Relaxed surfaces of AsNa3Se3 (P213)

Miller indices refer to the conventional cell with roughly a = 8.8 Å. A slab's termination, or an adsorbate's site, needn't be the most stable one. Unless it was free, the lattice is the bulk crystal's, which may come from another functional.

A (100) slab (8 As, 24 Na and 24 Se atoms), relaxed in r2SCAN+rVV10:
56
Lattice="8.8138 0 0 0 8.8138 0 0 0 32.0852" pbc="T T F"
Se 2.021 3.076 7.256
Na 0.955 0.407 7.666
Na 8.164 3.906 7.926
Se 8.726 6.658 8.467
Na 2.861 5.576 8.801
As 6.416 6.907 9.121
Se 5.643 4.639 9.283
Se 3.254 0.227 9.409
As 2.37 2.468 9.522
Na 5.823 1.483 10.299
Se 0.078 2.147 10.287
Na 0.653 8.178 10.974
Na 8.234 4.966 11.07
Se 6.603 7.56 11.434
Se 2.193 5.593 11.834
Na 5.052 5.035 12.212
Na 3.822 8.244 12.189
Se 4.576 2.215 12.887
Na 1.441 2.878 13.021
As 6.863 1.933 13.599
Se 7.6 4.212 13.833
Se 1.21 8.622 13.831
As 1.946 6.343 14.108
Na 7.341 7.336 14.567
Se 4.229 6.621 14.81
Na 3.76 0.644 15.405
Na 4.969 3.851 15.47
Se 6.602 1.221 15.878
Se 2.195 3.186 16.207
Na 0.562 0.556 16.616
Na 8.167 3.763 16.68
Se 8.636 6.6 17.275
Na 2.934 5.884 17.518
As 6.353 6.878 17.978
Se 3.193 0.195 18.252
Se 5.617 4.599 18.254
As 2.456 2.474 18.487
Na 5.848 1.529 19.065
Se 0.169 2.192 19.198
Na 8.229 4.977 19.896
Na 0.645 8.186 19.874
Se 6.6 7.628 20.251
Se 2.196 5.66 20.651
Na 3.827 8.255 21.016
Na 5.06 5.043 21.111
Se 4.485 2.259 21.798
Na 1.416 2.924 21.787
As 6.777 1.939 22.563
Se 7.661 4.18 22.676
Se 1.236 8.582 22.802
As 2.009 6.313 22.964
Na 7.268 7.645 23.284
Se 4.319 6.562 23.618
Na 3.758 0.501 24.159
Na 5.362 4 24.42
Se 6.428 1.331 24.83

A (110) slab (8 As, 24 Na and 24 Se atoms), relaxed in r2SCAN+rVV10:
56
Lattice="8.8138 0 0 0 12.4646 0 0 0 27.0206" pbc="T T F"
Se 5.533 1.924 7.423
Na 2.875 2.871 8.142
Se 8.776 3.686 8.176
Se 4.413 9.903 8.234
As 6.71 9.301 8.368
Na 8.133 0.903 8.634
As 6.461 3.566 8.835
Na 3.978 7.121 8.976
Na 1.619 10.365 9.251
Na 5.036 0.019 9.589
Na 0.467 6.053 9.682
Se 6.694 7.275 9.662
Se 2.147 0.658 9.872
Se 7.606 10.845 10.012
Se 3.207 4.766 10.477
Se 6.591 2.346 10.979
Na 0.588 3.01 11.051
Na 4.986 9.382 11.147
Se 2.2 8.251 11.18
Na 5.918 5.143 11.862
Na 8.18 8.519 11.889
Na 3.865 2.276 11.974
As 1.943 12.052 12.027
As 2.449 6.146 12.314
Se 0.184 5.451 12.663
Se 4.223 11.731 12.706
Na 7.35 0.067 12.883
Se 1.259 1.412 13.41
Se 5.665 7.937 13.611
Na 2.943 9.282 14.138
Se 8.63 10.082 14.315
Se 4.591 3.897 14.358
As 6.856 3.202 14.707
Na 8.272 7.073 15.047
As 6.35 9.761 14.993
Na 3.773 0.829 15.131
Na 1.512 4.206 15.159
Se 6.607 1.097 15.84
Na 0.58 12.431 15.874
Na 4.995 6.338 15.969
Se 2.184 7.002 16.041
Se 7.614 4.583 16.544
Se 3.199 10.968 17.009
Se 6.554 8.691 17.148
Na 4.874 3.296 17.339
Se 2.288 2.074 17.358
Na 0.629 9.329 17.432
Na 6.026 11.448 17.77
Na 8.385 2.227 18.045
As 2.054 5.782 18.186
Na 3.726 8.446 18.386
As 2.303 0.048 18.652
Se 4.369 5.663 18.845
Se 0.006 11.91 18.787
Na 7.282 6.477 18.879
Se 1.126 7.424 19.598

A (111) slab (12 As, 36 Na and 36 Se atoms), relaxed in r2SCAN+rVV10 with the first 28 atoms held:
84
Lattice="12.4646 0 0 6.2323 10.7947 0 0 0 28.9806" pbc="T T F"
Se 11.73 4.83 12.499
Se 14.882 7.743 12.499
Se 10.782 9.016 12.499
Na 4.027 1.273 12.586
Na 9.348 2.851 12.586
Na 5.321 6.67 12.586
Na 0 0 12.954
Se 6.931 1.548 13.627
Se 4.107 4.018 13.627
Se 7.658 5.229 13.627
As 12.83 3.387 14.081
Na 12.465 7.196 14.074
As 8.983 8.784 14.081
As 15.581 9.418 14.081
As 6.232 3.598 14.678
Se 2.425 0.256 14.827
Se 11.031 1.972 14.827
Se 5.241 8.567 14.827
Na 10.148 4.936 15.176
Na 15.581 6.321 15.176
Na 11.665 10.333 15.176
Se 13.156 4.846 15.969
Se 10.083 7.773 15.969
Se 14.155 8.97 15.969
Na 8.313 1.201 16.352
Na 3.116 2.994 16.352
Na 7.267 6.599 16.352
Na 0 0 16.482
Se 2.534 0.499 7.468
Se 10.766 1.946 7.468
Se 5.397 8.351 7.468
Na 10.477 4.863 7.595
Na 15.479 6.642 7.595
Na 11.437 10.084 7.595
Na 6.232 3.598 8.292
Se 13.199 5.164 8.538
Se 10.337 7.576 8.538
Se 13.857 8.849 8.538
Na 0 0 8.788
As 9.038 1.609 8.991
As 3.107 2.163 8.991
As 6.552 7.023 8.991
As 12.465 7.196 9.577
Se 5.273 1.336 9.795
Se 8.671 3.898 9.795
Se 4.753 5.56 9.795
Na 11.735 3.084 10.036
Na 16.39 8.621 10.036
Na 9.268 9.884 10.036
Se 10.101 0.591 10.952
Se 1.693 1.752 10.952
Se 6.903 8.453 10.952
Na 14.566 4.742 11.069
Na 9.288 6.604 11.069
Na 13.539 10.244 11.069
Na 6.232 3.598 11.405
Na 11.587 3.101 17.603
Na 16.45 8.484 17.603
Na 9.356 10.004 17.603
Se 5.551 1.238 17.697
Se 8.616 4.188 17.697
Se 4.529 5.368 17.697
Na 12.465 7.196 17.757
Se 10.406 0.585 18.838
Se 1.536 1.491 18.838
Se 6.755 8.719 18.838
Na 6.232 3.598 19.307
As 15.209 5.19 19.252
As 9.354 5.823 19.252
As 12.83 10.577 19.252
As 0 0 19.891
Se 11.479 4.898 19.985
Se 14.948 7.492 19.985
Se 10.967 9.199 19.985
Na 4.093 1.343 20.349
Na 9.255 2.873 20.349
Na 5.349 6.578 20.349
Na 13.554 3.288 20.961
Na 8.535 8.207 20.961
Na 15.305 10.094 20.961
Se 6.957 1.196 21.173
Se 3.789 4.172 21.173
Se 7.951 5.427 21.173
Na 12.465 7.196 21.266

A (201) slab (12 As, 36 Na and 36 Se atoms), relaxed in r2SCAN+rVV10 with the first 36 atoms held:
84
Lattice="8.8138 0 0 0 19.7083 0 0 0 28.609" pbc="T T F"
Na 3.842 5.154 11.601
Se 6.605 16.939 11.732
Na 0.565 16.019 12.107
As 6.352 13.157 12.218
As 1.945 2.609 12.449
Na 4.972 19.455 12.561
Se 2.198 18.536 12.935
Na 8.248 10.613 13.066
Se 4.226 2.522 13.215
Se 1.22 4.767 13.233
Na 7.342 3.284 13.316
Se 4.588 7.342 13.428
Se 3.186 14.946 13.395
Na 8.17 18.844 13.607
As 6.869 6.782 13.958
Na 1.472 7.88 13.977
Se 2.209 10.865 14.027
Na 5.051 10.142 14.183
Na 0.644 13.508 14.426
Se 6.616 12.785 14.582
Na 5.878 15.77 14.632
As 2.462 16.868 14.651
Na 3.763 4.806 15.002
Se 7.593 8.704 15.214
Se 0.181 16.307 15.181
Na 2.935 0.658 15.293
Se 8.633 1.42 15.394
Se 5.627 18.882 15.376
Na 3.842 13.037 15.543
Se 6.605 5.114 15.674
Na 0.565 4.194 16.048
As 6.352 1.332 16.16
As 1.945 10.493 16.391
Na 4.972 7.63 16.502
Se 2.198 6.711 16.877
Na 8.248 18.496 17.008
Se 5.559 3.547 7.43
Se 8.795 5.421 7.585
Na 2.94 4.742 7.83
Na 0.941 8.068 7.99
As 6.496 5.514 8.32
Se 1.96 10.636 8.84
Na 8.134 2.879 8.929
Se 3.275 7.174 9.522
Se 4.381 19.093 9.593
Na 8.099 11.055 9.794
As 6.669 18.52 9.916
Na 5.046 2.266 10.048
Se 2.151 2.996 10.084
Na 1.603 0.176 10.387
Na 0.606 5.673 10.501
As 2.33 9.1 10.614
Se 6.62 4.895 10.695
Na 5.868 7.826 10.779
Se 7.589 0.774 11.011
Se 0.062 8.437 11.173
Na 3.908 16.696 11.177
Na 2.816 12.103 11.326
Se 5.603 11.034 11.381
Se 8.665 13.246 11.525
Se 4.258 10.404 17.084
Se 1.196 12.616 17.228
Na 7.223 11.547 17.283
Na 8.315 6.954 17.432
Se 4.469 15.213 17.436
Se 3.182 3.168 17.598
Na 1.461 15.824 17.83
Se 2.213 18.755 17.914
As 6.737 14.55 17.995
Na 5.013 17.977 18.108
Na 6.01 3.766 18.222
Se 6.558 0.946 18.525
Na 0.639 1.676 18.561
As 2.262 5.13 18.693
Na 3.692 12.595 18.815
Se 8.788 4.557 19.016
Se 7.682 16.476 19.087
Na 3.727 1.063 19.68
Se 6.367 13.014 19.769
As 2.089 18.136 20.289
Na 5.348 15.581 20.619
Na 7.347 18.908 20.779
Se 4.388 18.229 21.024
Se 1.152 0.395 21.179

A (301) slab (16 As, 48 Na and 48 Se atoms), relaxed in r2SCAN+rVV10 with the first 58 atoms held:
112
Lattice="8.8138 0 0 0 27.8717 0 0 0 29.2309" pbc="T T F"
Se 7.593 1.917 11.776
Se 3.186 16.2 11.88
Na 3.763 25.899 12.118
Na 8.248 11.864 12.168
As 1.945 3.854 12.689
Se 6.605 26.3 12.739
As 2.462 18.28 12.852
Se 4.588 8.678 12.988
Na 5.878 17.191 12.988
Na 2.935 21.834 12.993
Se 8.633 22.603 12.984
Se 2.209 12.249 13.083
Na 0.644 14.922 13.104
Na 4.972 1.036 13.204
Se 1.22 6.101 13.159
Na 0.565 25.442 13.24
Na 5.051 11.556 13.34
Se 5.627 20.377 13.284
Se 6.616 14.229 13.361
Se 4.226 3.875 13.459
Na 7.342 4.644 13.451
Na 1.472 9.287 13.456
Se 0.181 17.801 13.456
As 6.869 8.198 13.592
Se 2.198 0.179 13.705
As 6.352 22.624 13.755
Na 8.17 0.579 14.326
Na 3.842 14.614 14.276
Se 7.593 10.278 14.563
Se 3.186 24.561 14.668
Na 3.763 6.389 14.905
Na 8.248 20.225 14.955
Se 6.605 6.789 15.526
As 1.945 12.215 15.476
As 2.462 26.642 15.639
Na 2.935 2.324 15.78
Se 8.633 3.093 15.772
Se 4.588 17.039 15.775
Na 5.878 25.552 15.775
Se 1.22 14.463 15.947
Se 2.209 20.611 15.87
Na 0.644 23.284 15.891
Na 0.565 5.932 16.027
Na 4.972 9.398 15.991
Se 5.627 0.867 16.072
Na 5.051 19.918 16.127
Se 6.616 22.59 16.148
Se 4.226 12.237 16.247
Na 7.342 13.005 16.238
Na 1.472 17.649 16.243
Se 0.181 26.162 16.243
As 6.869 16.559 16.379
As 6.352 3.114 16.542
Se 2.198 8.54 16.492
Na 8.17 8.94 17.113
Na 3.842 22.976 17.063
Se 7.593 18.64 17.351
Se 3.186 5.051 17.455
Se 8.81 5.98 7.506
Na 0.95 8.676 7.545
Se 5.592 4.064 7.653
Na 2.97 5.335 7.832
Se 2.008 11.347 8.017
As 6.51 6.16 8.209
Na 8.146 11.914 8.872
Se 3.296 7.997 9.152
Na 8.139 3.672 9.279
As 2.366 10.069 9.978
Na 2.878 13.266 10.243
Se 8.694 14.363 10.238
Se 4.419 0.292 10.338
Se 2.155 3.911 10.291
Na 0.63 6.652 10.339
Na 5.88 8.833 10.293
Na 5.051 3.21 10.43
Se 5.644 12.113 10.417
Na 0.969 17.066 10.351
Se 0.086 9.481 10.598
Se 6.639 5.927 10.653
As 6.714 27.714 10.809
Na 1.589 1.191 11.032
As 6.397 14.33 10.965
Se 2.12 19.692 10.952
Na 3.859 6.269 11.476
Na 8.201 20.136 11.725
Na 3.794 14.703 17.506
Na 8.266 0.699 17.755
Na 5.996 5.777 18.199
Se 6.527 15.148 18.279
As 1.99 20.51 18.266
As 2.307 7.126 18.422
Se 2.232 1.041 18.578
Se 4.493 25.358 18.633
Na 0.644 3.758 18.801
Se 1.237 22.727 18.814
Na 5.037 0.316 18.892
Se 6.562 3.057 18.94
Se 0.013 6.676 18.893
Na 5.376 17.774 18.88
Na 1.473 26.007 18.937
Se 4.287 20.477 18.993
Na 7.285 21.573 18.988
As 6.773 24.77 19.253
Na 3.732 3.296 19.952
Se 7.703 26.842 20.079
Na 3.739 22.926 20.359
As 2.103 0.807 21.022
Se 6.415 23.493 21.214
Na 7.377 1.633 21.399
Se 1.185 2.904 21.577
Se 4.403 0.987 21.725
Na 5.356 26.164 21.686
